Relaxed point defects in InSb2S4I (C2/m)

Each is one defect in a periodic cell, named by the atoms that it adds and removes. Nearby atoms may have rearranged, and its site needn't be the most stable one. Unless it was free, the lattice is the bulk crystal's, which may come from another functional.

One I vacancy (I5In6S24Sb12, charge +1), loosely relaxed in r2SCAN+rVV10:
47
Lattice="0 11.7016 0 -10.4067 5.8508 -0.1588 -6.4912 0 10.2149" pbc="T T T"
S -8.375 7.803 0.225
S -8.376 11.703 0.229
S -8.377 15.601 0.222
Sb -6.66 5.851 0.901
Sb -6.66 9.751 0.91
Sb -6.661 13.655 0.908
S -4.529 3.911 1.259
S -4.538 7.791 1.26
S -4.546 11.702 1.262
S -11.031 9.75 1.944
S -11.031 13.652 1.949
S -11.001 5.848 1.956
Sb -2.326 1.943 2.107
Sb -2.388 5.845 2.057
Sb -2.324 9.753 2.11
S -8.177 3.976 3.459
S -8.17 7.736 3.458
S -8.363 11.708 3.485
In -9.646 9.627 4.142
In -9.651 13.782 4.145
In -9.754 5.855 4.252
I -5.175 1.948 4.679
I -4.978 5.861 4.748
I -5.177 9.772 4.682
I -11.759 7.945 5.361
I -11.765 15.455 5.371
In -7.117 3.91 5.829
In -7.115 7.802 5.831
In -7.171 11.705 5.81
S -8.691 9.762 6.527
S -8.691 13.643 6.527
S -8.634 5.853 6.569
Sb -14.609 7.788 7.953
Sb -14.615 11.695 7.954
Sb -14.612 15.606 7.95
S -5.924 11.7 8.14
S -5.916 3.9 8.156
S -5.916 7.795 8.157
S -12.354 5.847 8.765
S -12.349 9.732 8.788
S -12.344 13.667 8.785
Sb -10.262 3.879 9.111
Sb -10.268 7.813 9.112
Sb -10.213 11.698 9.146
S -8.522 1.942 9.834
S -8.536 5.849 9.826
S -8.526 9.748 9.835

One I vacancy (I5In6S24Sb12, charge -1), loosely relaxed in r2SCAN+rVV10:
47
Lattice="0 11.7016 0 -10.4067 5.8508 -0.1588 -6.4912 0 10.2149" pbc="T T T"
S -8.361 11.706 0.225
S -8.388 15.609 0.242
S -8.392 7.788 0.252
Sb -6.713 5.859 0.947
Sb -6.65 9.8 0.999
Sb -6.663 13.619 0.985
S -4.535 3.907 1.272
S -4.536 7.79 1.27
S -4.579 11.691 1.253
S -11.003 9.745 1.798
S -10.984 13.635 1.808
S -11.012 5.848 1.937
Sb -2.295 5.838 2.038
Sb -2.29 1.983 2.107
Sb -2.27 9.706 2.108
S -7.848 11.718 3.289
S -8.38 3.805 3.494
S -8.405 7.957 3.531
In -9.754 5.867 4.236
In -9.827 13.262 4.24
In -9.901 10.205 4.286
I -5.05 2.037 4.713
I -5.115 5.88 4.687
I -5.052 9.717 4.715
I -11.751 7.869 5.425
I -11.74 15.404 5.397
In -7.005 11.701 5.734
In -7.199 3.858 5.754
In -7.227 7.865 5.784
S -8.631 5.841 6.557
S -8.583 9.865 6.585
S -8.563 13.55 6.551
Sb -14.636 11.694 7.931
Sb -14.575 7.806 7.985
Sb -14.573 15.581 7.972
S -5.916 3.906 8.118
S -5.915 7.789 8.127
S -5.855 11.695 8.112
S -12.377 5.848 8.808
S -12.366 9.74 8.822
S -12.361 13.657 8.812
Sb -10.306 3.866 9.12
Sb -10.308 7.828 9.114
Sb -10.242 11.693 9.108
S -8.561 1.916 9.834
S -8.586 5.846 9.784
S -8.55 9.765 9.818

One I vacancy (I5In6S24Sb12, charge -2, atomic moments summing to 0.6 μB), relaxed in r2SCAN+rVV10:
47
Lattice="0 11.7016 0 -10.4067 5.8508 -0.1588 -6.4912 0 10.2149" pbc="T T T"
S -8.372 11.708 0.234
S -8.397 7.778 0.264
S -8.393 15.617 0.252
Sb -6.719 5.854 0.972
Sb -6.674 9.817 1.048
Sb -6.672 13.613 1.027
S -4.603 11.696 1.243
S -4.53 3.916 1.27
S -4.538 7.787 1.278
S -11.028 9.728 1.706
S -11.007 13.682 1.711
S -11.015 5.854 1.936
Sb -2.28 5.856 2.012
Sb -2.288 2.001 2.101
Sb -2.28 9.712 2.087
S -7.844 11.693 3.269
S -8.345 3.823 3.493
S -8.374 7.912 3.525
In -9.742 5.86 4.234
In -9.873 13.26 4.242
In -9.963 10.167 4.31
I -5.032 2.028 4.706
I -5.058 5.871 4.706
I -5.038 9.709 4.709
I -11.735 15.527 5.413
I -11.759 7.813 5.493
In -7.026 11.691 5.718
In -7.183 3.843 5.757
In -7.205 7.86 5.776
S -8.592 5.834 6.551
S -8.53 9.838 6.619
S -8.52 13.555 6.591
Sb -14.607 11.692 7.945
Sb -14.568 7.806 7.998
Sb -14.555 15.576 7.985
S -5.906 3.919 8.118
S -5.894 7.779 8.119
S -5.84 11.692 8.096
S -12.389 5.847 8.814
S -12.395 9.729 8.836
S -12.375 13.67 8.832
Sb -10.314 3.872 9.107
Sb -10.338 7.834 9.114
Sb -10.264 11.705 9.09
S -8.585 1.895 9.816
S -8.599 5.849 9.756
S -8.578 9.791 9.806

One S vacancy (I6In6S23Sb12, charge +2), loosely relaxed in r2SCAN+rVV10:
47
Lattice="0 11.7016 0 -10.4067 5.8508 -0.1588 -6.4912 0 10.2149" pbc="T T T"
S -8.326 7.827 0.265
S -8.349 11.702 0.289
S -8.329 15.585 0.257
Sb -6.604 5.856 0.95
Sb -6.597 9.741 0.906
Sb -6.602 13.673 0.899
S -4.507 3.908 1.246
S -4.515 7.794 1.245
S -4.441 11.705 1.237
S -10.985 5.852 1.897
S -10.931 9.78 1.935
S -10.93 13.628 1.921
Sb -2.299 1.942 2.026
Sb -2.293 9.766 2.032
Sb -2.277 5.852 2.078
S -8.295 3.875 3.462
S -8.3 7.846 3.474
In -9.729 5.852 4.184
In -10.027 9.503 4.34
In -10.014 13.901 4.318
I -5.264 1.889 4.59
I -5.248 9.811 4.615
I -5.139 5.854 4.68
I -11.707 11.698 5.327
I -11.888 7.731 5.417
I -11.886 15.644 5.423
In -7.145 3.907 5.785
In -7.143 7.795 5.798
In -6.962 11.7 6.042
S -8.633 9.839 6.441
S -8.636 13.558 6.424
S -8.67 5.847 6.53
Sb -14.571 7.832 8.01
Sb -14.657 11.696 7.993
Sb -14.566 15.564 8.005
S -5.935 3.892 8.139
S -5.93 7.803 8.148
S -5.87 11.701 8.304
S -12.35 5.849 8.8
S -12.333 9.738 8.772
S -12.333 13.662 8.767
Sb -10.235 3.921 9.104
Sb -10.235 7.771 9.105
Sb -10.191 11.693 9.095
S -8.486 1.96 9.768
S -8.496 5.848 9.808
S -8.486 9.731 9.771

One S vacancy (I6In6S23Sb12, charge -2), loosely relaxed in r2SCAN+rVV10:
47
Lattice="0 11.7016 0 -10.4067 5.8508 -0.1588 -6.4912 0 10.2149" pbc="T T T"
S -8.434 7.714 0.186
S -8.457 11.701 0.173
S -8.431 15.557 0.158
Sb -6.643 5.783 0.925
Sb -6.716 9.709 0.922
Sb -6.762 13.618 0.899
S -4.759 7.732 1.223
S -4.724 11.565 1.242
S -4.66 3.853 1.389
S -10.975 13.758 1.917
S -11.013 9.853 2.018
Sb -2.161 5.865 2.213
Sb -2.432 9.78 2.162
Sb -1.71 0.945 2.397
S -8.215 3.984 3.358
S -8.123 8.024 3.404
S -8.232 11.842 3.471
In -9.691 6.05 3.877
In -9.753 9.879 4.204
In -9.737 13.79 4.205
I -5.125 5.95 4.626
I -5.09 2.045 4.69
I -5.119 9.875 4.677
I -11.735 15.779 5.263
I -11.735 11.89 5.413
I -11.713 7.992 5.551
In -7.145 4.012 5.733
In -7.156 7.895 5.769
In -7.138 11.838 5.794
S -8.679 5.944 6.357
S -8.618 9.871 6.522
S -8.634 13.792 6.557
Sb -14.589 11.677 7.941
Sb -14.597 15.553 7.91
Sb -14.59 7.772 7.953
S -5.903 3.898 8.075
S -5.932 7.777 8.064
S -5.915 11.648 8.096
S -12.337 5.708 8.771
S -12.457 9.673 8.756
S -12.386 13.635 8.799
Sb -10.377 7.711 9.131
Sb -10.158 11.631 9.224
Sb -10.2 3.765 9.379
S -8.584 5.818 9.882
S -8.612 9.671 9.871
S -8.379 1.599 10.106

One S vacancy (I6In6S23Sb12, charge +1, atomic moments summing to 0.5 μB), relaxed in r2SCAN+rVV10:
47
Lattice="0 11.7016 0 -10.4067 5.8508 -0.1588 -6.4912 0 10.2149" pbc="T T T"
S -8.334 7.816 0.237
S -8.329 15.599 0.229
S -8.337 11.704 0.298
Sb -6.585 5.85 0.911
Sb -6.604 9.723 0.9
Sb -6.594 13.692 0.896
S -4.512 3.907 1.239
S -4.515 7.797 1.239
S -4.446 11.707 1.264
S -11.001 5.855 1.904
S -10.933 13.623 1.936
S -10.933 9.789 1.968
Sb -2.319 1.95 2.059
Sb -2.265 5.86 2.087
Sb -2.295 9.746 2.058
S -8.27 3.87 3.467
S -8.315 7.861 3.489
In -9.727 5.834 4.184
In -9.875 13.768 4.334
In -10.018 9.536 4.384
I -5.213 1.955 4.597
I -5.222 9.773 4.624
I -5.141 5.863 4.677
I -11.891 7.676 5.419
I -11.746 11.694 5.385
I -11.835 15.61 5.368
In -7.124 3.92 5.797
In -7.131 7.814 5.799
In -7.184 11.745 5.819
S -8.657 5.862 6.529
S -8.69 9.766 6.538
S -8.683 13.706 6.602
Sb -14.609 7.793 7.967
Sb -14.624 11.695 8.005
Sb -14.598 15.596 7.959
S -5.912 3.898 8.148
S -5.91 7.811 8.15
S -5.918 11.699 8.14
S -12.333 5.854 8.771
S -12.311 9.762 8.773
S -12.307 13.647 8.766
Sb -10.207 3.885 9.086
Sb -10.212 7.782 9.093
Sb -10.205 11.686 9.112
S -8.488 1.976 9.807
S -8.495 5.847 9.816
S -8.487 9.72 9.793

One S vacancy (I6In6S23Sb12, charge -1, atomic moments summing to 0.5 μB), loosely relaxed in r2SCAN+rVV10:
47
Lattice="0 11.7016 0 -10.4067 5.8508 -0.1588 -6.4912 0 10.2149" pbc="T T T"
S -8.391 7.737 0.2
S -8.401 11.667 0.195
S -8.39 15.567 0.167
Sb -6.625 5.769 0.913
Sb -6.664 9.711 0.927
Sb -6.697 13.588 0.908
S -4.599 3.855 1.318
S -4.598 7.726 1.256
S -4.654 11.614 1.277
S -11.078 13.598 1.94
S -11.012 9.687 2.009
Sb -2.362 5.745 2.129
Sb -2.296 9.699 2.119
Sb -1.819 1.591 2.397
S -8.342 4.01 3.374
S -8.173 7.98 3.433
S -8.281 11.828 3.463
In -9.82 6.065 3.953
In -9.789 13.765 4.233
In -9.718 9.867 4.257
I -5.15 5.918 4.636
I -5.167 2.05 4.657
I -5.13 9.845 4.66
I -11.753 15.745 5.331
I -11.744 11.81 5.392
I -11.765 7.957 5.505
In -7.211 4.019 5.735
In -7.151 7.873 5.785
In -7.13 11.824 5.788
S -8.706 5.96 6.421
S -8.595 9.854 6.559
S -8.643 13.759 6.556
Sb -14.588 11.666 7.933
Sb -14.58 15.567 7.913
Sb -14.593 7.786 7.956
S -5.909 3.907 8.079
S -5.901 7.772 8.088
S -5.896 11.665 8.099
S -12.317 5.763 8.768
S -12.383 9.672 8.78
S -12.362 13.619 8.796
Sb -10.309 7.71 9.119
Sb -10.153 11.648 9.234
Sb -10.192 3.743 9.258
S -8.547 5.773 9.854
S -8.532 9.696 9.86
S -8.414 1.752 10.021

One S vacancy (I6In6S23Sb12, charge -3, atomic moments summing to 0.5 μB), relaxed in r2SCAN+rVV10:
47
Lattice="0 11.7016 0 -10.4067 5.8508 -0.1588 -6.4912 0 10.2149" pbc="T T T"
S -8.51 7.8 0.225
S -8.449 11.755 0.176
S -8.443 15.573 0.181
Sb -6.687 5.833 0.924
Sb -6.747 9.765 0.94
Sb -6.69 13.663 0.914
S -4.709 3.95 1.242
S -4.79 7.767 1.221
S -4.73 11.62 1.242
S -10.935 13.719 1.912
S -11.016 9.849 1.998
Sb -2.149 5.837 2.186
Sb -11.661 6.478 2.218
Sb -2.351 9.718 2.208
S -8.123 3.913 3.401
S -8.144 7.953 3.46
S -8.21 11.774 3.47
In -9.631 5.888 4.035
In -9.782 9.82 4.202
In -9.716 13.741 4.184
I -5.059 2.018 4.649
I -5.092 5.941 4.637
I -5.083 9.84 4.676
I -11.723 11.818 5.417
I -11.747 15.618 5.449
I -11.732 7.944 5.592
In -7.073 3.958 5.759
In -7.156 7.875 5.797
In -7.096 11.773 5.778
S -8.64 5.883 6.424
S -8.626 9.843 6.527
S -8.596 13.727 6.476
Sb -14.637 11.694 7.935
Sb -14.639 15.624 7.932
Sb -14.52 7.8 8.024
S -5.925 3.948 8.09
S -5.956 7.804 8.08
S -5.94 11.672 8.108
S -12.53 5.881 8.736
S -12.547 9.685 8.761
S -12.389 13.663 8.775
Sb -10.233 3.773 9.18
Sb -10.375 7.78 9.152
Sb -10.229 11.768 9.185
S -8.681 1.918 9.851
S -8.601 5.857 9.864
S -8.638 9.749 9.898

One Sb vacancy (I6In6S24Sb11, charge -3), loosely relaxed in r2SCAN+rVV10:
47
Lattice="0 11.7016 0 -10.4067 5.8508 -0.1588 -6.4912 0 10.2149" pbc="T T T"
S -8.359 11.703 0.214
S -8.348 7.823 0.28
S -8.349 15.595 0.285
Sb -6.733 9.617 0.9
Sb -6.715 13.817 0.906
S -4.489 3.861 1.279
S -4.484 7.837 1.286
S -4.406 11.703 1.29
S -11.016 5.854 1.938
S -11.032 9.792 1.918
S -11.032 13.614 1.914
Sb -2.397 1.97 2.03
Sb -2.407 9.735 2.023
Sb -2.366 5.858 2.054
S -8.246 3.868 3.5
S -8.243 7.842 3.502
S -8.276 11.704 3.502
In -9.739 5.853 4.149
In -9.774 9.751 4.226
In -9.775 13.65 4.226
I -5.189 5.862 4.639
I -5.122 1.953 4.67
I -5.125 9.775 4.678
I -11.735 7.82 5.361
I -11.762 11.688 5.406
I -11.739 15.56 5.36
In -7.164 3.895 5.831
In -7.157 7.809 5.834
In -7.108 11.705 5.834
S -8.673 5.849 6.524
S -8.625 9.778 6.579
S -8.627 13.621 6.579
Sb -14.64 11.704 7.961
S -5.897 3.902 8.096
Sb -14.487 7.772 8.099
S -5.893 7.803 8.101
Sb -14.48 15.641 8.104
S -5.843 11.704 8.176
S -12.23 5.849 8.628
S -12.361 9.722 8.793
S -12.359 13.682 8.794
Sb -10.41 3.996 9.104
Sb -10.409 7.699 9.11
Sb -10.064 11.701 9.196
S -8.459 1.932 9.805
S -8.572 5.846 9.798
S -8.459 9.763 9.804

One In vacancy (I6In5S24Sb12, charge -3), relaxed in r2SCAN+rVV10:
47
Lattice="0 11.7016 0 -10.4067 5.8508 -0.1588 -6.4912 0 10.2149" pbc="T T T"
S -8.412 7.828 0.202
S -8.436 11.707 0.234
S -8.412 15.587 0.204
Sb -6.715 5.869 1.003
Sb -6.766 9.693 1.05
Sb -6.759 13.744 1.06
S -4.65 3.933 1.289
S -4.65 7.772 1.287
S -4.541 11.702 1.338
S -11.007 5.852 1.931
S -11.005 9.746 1.912
S -11.005 13.659 1.911
Sb -2.284 5.859 2.129
Sb -2.257 1.867 2.181
Sb -2.259 9.848 2.178
S -8.118 3.787 3.319
S -8.104 7.919 3.308
S -8.295 11.7 3.465
In -9.712 9.641 4.221
In -9.714 13.745 4.222
I -5.072 5.883 4.641
I -5.072 1.943 4.717
I -5.059 9.804 4.708
I -11.653 7.779 5.344
I -11.683 11.667 5.378
I -11.675 15.563 5.364
In -7.246 3.988 5.671
In -7.24 7.708 5.667
In -7.13 11.697 5.764
S -8.546 5.847 6.624
S -8.564 9.73 6.556
S -8.571 13.655 6.556
Sb -14.551 7.818 7.918
Sb -14.556 15.575 7.919
S -5.868 3.887 8.035
S -5.872 7.807 8.034
Sb -14.597 11.695 7.984
S -5.863 11.7 8.109
S -12.411 5.853 8.837
S -12.381 9.749 8.858
S -12.377 13.656 8.865
Sb -10.316 7.802 9.149
Sb -10.318 3.88 9.15
Sb -10.309 11.696 9.201
S -8.601 1.981 9.865
S -8.583 5.849 9.858
S -8.602 9.716 9.863

One In vacancy (I6In5S24Sb12, charge -2, atomic moments summing to 0.7 μB), loosely relaxed in r2SCAN+rVV10:
47
Lattice="0 11.7016 0 -10.4067 5.8508 -0.1588 -6.4912 0 10.2149" pbc="T T T"
S -8.424 7.843 0.231
S -8.432 15.591 0.232
S -8.433 11.714 0.25
Sb -6.723 5.88 1.009
Sb -6.752 9.705 1.044
Sb -6.766 13.752 1.063
S -4.653 3.934 1.292
S -4.654 7.77 1.289
S -4.527 11.706 1.331
S -11.016 5.835 1.922
S -10.988 9.732 1.89
S -10.99 13.653 1.891
Sb -2.267 1.847 2.128
Sb -2.24 5.843 2.095
Sb -2.271 9.833 2.132
S -8.083 7.909 3.32
S -8.127 3.832 3.365
S -8.255 11.732 3.458
In -9.668 9.664 4.183
In -9.708 13.746 4.205
I -5.082 5.9 4.669
I -5.036 9.844 4.722
I -4.998 1.97 4.751
I -11.714 11.567 5.332
I -11.474 7.636 5.381
I -11.7 15.485 5.395
In -7.209 3.967 5.697
In -7.175 7.776 5.666
In -7.11 11.716 5.769
S -8.56 9.751 6.537
S -8.581 13.661 6.548
S -8.599 5.893 6.615
Sb -14.582 7.821 7.944
Sb -14.583 15.586 7.949
Sb -14.61 11.706 8
S -5.918 3.91 8.088
S -5.912 7.802 8.065
S -5.884 11.713 8.133
S -12.446 5.852 8.829
S -12.396 9.76 8.849
S -12.407 13.652 8.87
Sb -10.355 7.816 9.148
Sb -10.365 3.864 9.151
Sb -10.323 11.691 9.18
S -8.609 1.973 9.835
S -8.605 5.842 9.803
S -8.61 9.713 9.826

One interstitial I atom (I7In6S24Sb12, charge +1), loosely relaxed in r2SCAN+rVV10:
49
Lattice="0 11.7016 0 -10.4067 5.8508 -0.1588 -6.4912 0 10.2149" pbc="T T T"
S -8.347 7.793 0.301
S -8.345 11.692 0.284
S -8.34 15.599 0.266
Sb -6.631 5.849 0.986
Sb -6.639 9.764 0.996
Sb -6.626 13.671 0.973
S -4.493 3.883 1.306
S -4.499 7.778 1.3
S -4.495 11.706 1.293
S -10.933 13.659 1.847
S -10.941 5.825 1.867
S -10.943 9.749 1.867
Sb -2.277 1.938 2.064
Sb -2.27 5.87 2.06
Sb -2.251 9.747 2.08
S -8.114 3.896 3.427
S -8.214 7.797 3.481
S -8.193 11.654 3.468
In -9.599 5.802 4.114
In -9.651 9.732 4.119
In -9.562 13.657 4.09
I -5.194 1.915 4.668
I -5.194 5.855 4.686
I -5.105 9.734 4.745
I -12.108 6.787 5.445
I -12.361 9.658 5.384
I -11.983 12.516 5.414
I -11.641 15.523 5.394
In -7.085 3.881 5.844
In -7.132 7.8 5.867
In -7.123 11.673 5.867
S -8.63 5.818 6.517
S -8.725 9.737 6.522
S -8.619 13.641 6.52
Sb -14.612 7.789 8.033
Sb -14.604 11.689 8.014
Sb -14.583 15.591 7.99
S -5.908 3.89 8.19
S -5.904 7.795 8.19
S -5.906 11.677 8.196
S -12.355 13.642 8.844
S -12.346 5.831 8.857
S -12.352 9.729 8.874
Sb -10.262 7.799 9.146
Sb -10.254 11.701 9.139
Sb -10.248 3.899 9.15
S -8.51 1.934 9.812
S -8.515 5.839 9.805
S -8.533 9.744 9.805

One interstitial I atom (I7In6S24Sb12, charge -1), loosely relaxed in r2SCAN+rVV10:
49
Lattice="0 11.7016 0 -10.4067 5.8508 -0.1588 -6.4912 0 10.2149" pbc="T T T"
S -8.373 7.712 0.16
S -8.309 11.671 0.16
S -8.38 15.67 0.171
Sb -6.672 5.832 0.847
Sb -6.634 9.648 0.921
Sb -6.617 13.712 0.935
S -4.719 3.81 1.095
S -4.704 7.87 1.135
Sb -11.1 11.695 1.191
S -4.675 11.707 1.269
S -11.199 5.885 1.924
S -10.721 9.204 1.897
S -10.763 14.243 1.964
Sb -2.385 2.027 2.126
Sb -2.387 9.741 2.155
I -2.879 5.802 2.999
S -8.514 11.723 3.488
S -8.255 3.923 3.588
S -8.243 7.811 3.576
In -9.8 5.868 4.123
In -9.859 9.702 4.32
In -9.89 13.737 4.336
I -5.272 1.962 4.647
I -5.272 9.753 4.653
I -5.385 5.847 4.988
I -11.897 7.859 5.354
I -11.901 15.635 5.387
In -7.214 11.721 5.759
I -11.627 11.748 5.855
In -7.334 3.961 5.981
In -7.314 7.793 5.969
S -8.954 5.886 6.533
S -8.7 9.79 6.631
S -8.705 13.653 6.634
Sb -14.653 7.767 7.903
Sb -14.606 11.678 7.939
Sb -14.67 15.593 7.917
S -5.975 11.695 8.083
S -5.957 3.862 8.207
S -5.964 7.814 8.207
S -12.379 5.852 8.7
S -12.442 9.744 8.74
S -12.458 13.603 8.743
Sb -10.34 3.799 8.999
Sb -10.333 7.818 9.046
Sb -10.341 11.671 9.136
S -8.552 5.783 9.478
S -8.639 1.939 9.831
S -8.637 9.746 9.859

One interstitial S atom (I6In6S25Sb12, charge -2), loosely relaxed in r2SCAN+rVV10:
49
Lattice="0 11.7016 0 -10.4067 5.8508 -0.1588 -6.4912 0 10.2149" pbc="T T T"
S -8.331 7.732 0.194
S -8.38 11.683 0.283
S -8.355 15.542 0.278
Sb -6.726 5.852 0.863
Sb -6.71 9.6 0.908
Sb -6.612 13.582 0.917
S -4.409 3.795 1.078
S -4.619 7.767 1.251
S -4.534 11.697 1.25
S -11.044 9.748 1.826
Sb -2.372 1.911 1.89
S -10.947 5.739 1.87
S -11.046 13.616 1.874
Sb -2.461 5.67 2.088
Sb -2.256 9.718 2.11
S -8.2 3.866 3.503
S -8.358 7.88 3.543
S -8.361 11.671 3.533
In -9.82 13.663 4.132
I -3.709 3.558 4.16
In -9.729 5.812 4.182
In -9.928 9.757 4.216
I -5.238 9.951 4.771
I -5.363 6.191 4.855
I -11.885 15.576 5.273
S -5.744 1.727 5.433
I -11.805 11.741 5.385
I -11.621 7.618 5.529
In -7.231 3.775 5.898
In -7.315 7.857 5.94
In -7.435 11.743 5.993
S -8.713 5.756 6.57
S -8.822 9.759 6.635
S -9.011 13.707 6.562
Sb -14.904 7.707 7.551
Sb -14.639 11.688 8.018
Sb -14.715 15.565 7.992
S -5.955 3.877 8.243
S -5.991 7.797 8.285
S -6.019 11.617 8.372
S -12.341 5.773 8.763
S -12.388 9.743 8.782
S -12.413 13.592 8.756
Sb -10.22 3.864 8.922
Sb -10.32 7.719 9.119
Sb -10.311 11.61 9.089
S -8.505 1.891 9.612
S -8.591 5.803 9.77
S -8.591 9.696 9.814

One interstitial S atom (I6In6S25Sb12, charge -1, atomic moments summing to 0.7 μB), loosely relaxed in r2SCAN+rVV10:
49
Lattice="0 11.7016 0 -10.4067 5.8508 -0.1588 -6.4912 0 10.2149" pbc="T T T"
S -8.349 7.774 0.178
S -8.386 11.679 0.25
S -8.374 15.534 0.277
Sb -6.735 5.886 0.858
Sb -6.721 9.632 0.895
Sb -6.626 13.615 0.931
S -4.468 3.809 1.171
S -4.611 7.765 1.239
S -4.513 11.698 1.268
S -11.028 9.751 1.847
S -11.016 13.64 1.84
Sb -2.373 1.927 1.919
S -10.976 5.768 1.859
Sb -2.34 5.802 2.054
Sb -2.301 9.743 2.078
S -8.209 3.833 3.503
S -8.313 7.831 3.529
S -8.324 11.681 3.538
In -9.722 5.786 4.164
In -9.857 9.756 4.192
In -9.818 13.642 4.16
I -3.628 3.595 4.401
I -5.348 6.095 4.679
I -5.264 9.824 4.806
I -11.879 15.599 5.245
S -5.762 1.648 5.409
I -11.765 11.783 5.362
I -11.675 7.641 5.471
In -7.262 3.721 5.901
In -7.31 7.854 5.924
In -7.464 11.716 6.043
S -8.696 5.775 6.551
S -8.863 9.732 6.634
S -9.011 13.701 6.625
Sb -14.912 7.688 7.539
Sb -14.624 11.672 7.994
Sb -14.716 15.58 7.991
S -5.965 3.876 8.185
S -5.982 7.769 8.213
S -6.038 11.621 8.4
S -12.362 5.774 8.762
S -12.37 9.755 8.776
S -12.418 13.6 8.767
Sb -10.276 3.858 9.004
Sb -10.319 7.732 9.109
Sb -10.321 11.612 9.102
S -8.53 1.919 9.679
S -8.581 5.815 9.77
S -8.589 9.692 9.792

One interstitial Sb atom (I6In6S24Sb13, charge +5), loosely relaxed in r2SCAN+rVV10:
49
Lattice="0 11.7016 0 -10.4067 5.8508 -0.1588 -6.4912 0 10.2149" pbc="T T T"
S -8.332 7.798 0.175
S -8.446 11.866 0.162
S -8.44 15.42 0.162
Sb -6.606 5.983 0.93
Sb -6.633 9.625 0.92
Sb -6.641 13.612 1.062
S -4.73 7.806 1.188
S -4.455 3.991 1.293
S -4.502 11.621 1.304
S -11.043 5.845 1.897
S -11.058 9.755 1.868
Sb -2.344 1.942 2.188
Sb -2.435 5.67 2.205
S -11.099 13.652 2.225
Sb -2.382 9.897 2.265
S -8.309 7.835 3.313
S -8.258 3.918 3.51
S -8.25 11.8 3.497
In -9.765 5.868 4.228
In -9.75 9.82 4.187
In -9.636 13.708 4.472
I -5.154 1.983 4.733
I -5.121 5.894 4.709
I -5.126 9.792 4.724
I -11.734 7.842 5.318
I -11.748 11.74 5.314
I -11.78 15.639 5.343
In -7.25 7.855 5.572
In -7.118 3.974 5.834
In -7.139 11.724 5.847
S -8.641 9.761 6.531
S -8.62 5.938 6.552
S -8.577 13.703 6.732
S -5.799 7.836 7.827
Sb -14.467 11.541 7.823
Sb -14.511 15.757 7.812
Sb -14.551 7.786 7.86
S -5.828 3.915 8.159
S -5.858 11.703 8.182
S -12.438 9.846 8.746
S -12.39 5.78 8.758
S -12.169 13.653 8.866
Sb -10.278 7.771 8.988
Sb -10.271 3.752 9.111
Sb -10.287 11.812 9.141
S -8.565 1.933 9.873
S -8.455 6.032 9.872
S -8.459 9.586 9.907
Sb -6.5 7.836 10.212

One interstitial Sb atom (I6In6S24Sb13, charge +3), relaxed in r2SCAN+rVV10:
49
Lattice="0 11.7016 0 -10.4067 5.8508 -0.1588 -6.4912 0 10.2149" pbc="T T T"
Sb -10.37 5.85 -0.147
S -8.359 7.712 0.149
S -8.34 15.688 0.134
S -8.321 11.705 0.188
Sb -6.584 13.558 0.945
Sb -6.595 5.85 0.987
Sb -6.583 9.87 0.96
S -4.501 7.84 1.248
S -4.625 11.701 1.238
S -4.51 3.861 1.256
S -11.038 9.745 1.945
S -11.04 13.662 1.945
Sb -2.326 5.858 2.163
Sb -2.425 9.608 2.222
Sb -2.41 2.094 2.252
S -11.217 5.85 2.354
S -8.345 11.703 3.358
S -8.31 3.942 3.506
S -8.314 7.759 3.508
In -9.76 9.727 4.281
In -9.764 13.672 4.282
In -9.695 5.845 4.499
I -5.138 1.973 4.608
I -5.123 9.744 4.602
I -5.159 5.859 4.686
I -11.725 11.691 5.377
I -11.752 7.803 5.465
I -11.746 15.574 5.464
In -7.18 11.702 5.58
In -7.114 3.875 5.796
In -7.114 7.828 5.794
S -8.564 9.792 6.575
S -8.565 13.604 6.576
S -8.533 5.851 6.723
S -5.656 11.701 7.727
Sb -14.438 7.943 7.839
Sb -14.45 15.453 7.81
Sb -14.539 11.69 7.892
S -5.825 3.888 8.124
S -5.824 7.803 8.122
S -12.22 5.848 8.816
S -12.355 9.706 8.798
S -12.348 13.695 8.789
Sb -10.261 3.991 9.098
Sb -10.264 7.678 9.082
Sb -10.227 11.699 9.073
S -8.503 1.859 9.932
S -8.53 5.845 9.87
S -8.484 9.842 9.917

One interstitial Sb atom (I6In6S24Sb13, charge +2, atomic moments summing to 0.5 μB), loosely relaxed in r2SCAN+rVV10:
49
Lattice="0 11.7016 0 -10.4067 5.8508 -0.1588 -6.4912 0 10.2149" pbc="T T T"
Sb -10.386 5.847 -0.156
S -8.4 7.789 0.139
S -8.311 15.584 0.12
S -8.329 11.7 0.163
Sb -6.571 9.866 0.944
Sb -6.616 13.567 0.911
Sb -6.657 5.845 0.99
S -4.556 11.658 1.243
S -4.608 3.943 1.278
S -4.554 7.82 1.272
S -11.058 9.759 1.979
S -11.035 13.654 1.975
Sb -2.464 2.122 2.24
Sb -2.324 5.874 2.185
Sb -2.451 9.617 2.201
S -11.282 5.896 2.329
S -8.341 11.698 3.375
S -8.316 3.94 3.495
S -8.319 7.767 3.494
In -9.758 9.731 4.288
In -9.758 13.666 4.286
In -9.708 5.85 4.465
I -5.14 1.964 4.593
I -5.127 9.737 4.572
I -5.141 5.864 4.65
I -11.72 11.688 5.409
I -11.739 7.806 5.493
I -11.72 15.583 5.474
In -7.155 11.698 5.601
In -7.102 3.886 5.78
In -7.104 7.817 5.776
S -8.542 9.78 6.571
S -8.544 13.611 6.572
S -8.523 5.852 6.691
S -5.578 11.652 7.732
Sb -14.398 15.427 7.825
Sb -14.41 7.935 7.868
Sb -14.539 11.679 7.879
S -5.826 3.897 8.091
S -5.806 7.793 8.086
S -12.304 5.892 8.822
S -12.311 9.73 8.793
S -12.257 13.608 8.79
Sb -10.289 7.684 9.121
Sb -10.204 11.706 9.074
Sb -10.247 3.981 9.157
S -8.549 1.964 9.945
S -8.534 5.85 9.901
S -8.462 9.761 9.928
